Relaxed crystal structures

CeMgSbN (P4/nmm), relaxed in r2SCAN+rVV10:
{"group": "P4/nmm", "origin": 2, "cell": {"a": 4.214, "c": 9.535}, "sites": [["Ce", "2c", 0.25, 0.25, 0.395], ["Mg", "2a", 0.75, 0.25, 0], ["Sb", "2c", 0.25, 0.25, 0.8032], ["N", "2b", 0.75, 0.25, 0.5]]}

Tb2SbN (P4/nmm), relaxed in r2SCAN+rVV10:
{"group": "P4/nmm", "origin": 2, "cell": {"a": 4.503, "c": 8.937}, "sites": [["Tb", "2a", 0.75, 0.25, 0], ["Tb", "2c", 0.25, 0.25, 0.3278], ["Sb", "2c", 0.25, 0.25, 0.6912], ["N", "2c", 0.25, 0.25, 0.0809]]}

ThSbN (C2/m), relaxed in r2SCAN+rVV10:
{"group": "C2/m", "cell": {"a": 5.93, "b": 5.921, "c": 7.863, "beta": 91.86}, "sites": [["Th", "4i", 0.2443, 0, 0.8607], ["Sb", "4i", 0.2646, 0, 0.4424], ["N", "4g", 0, 0.2498, 0]]}
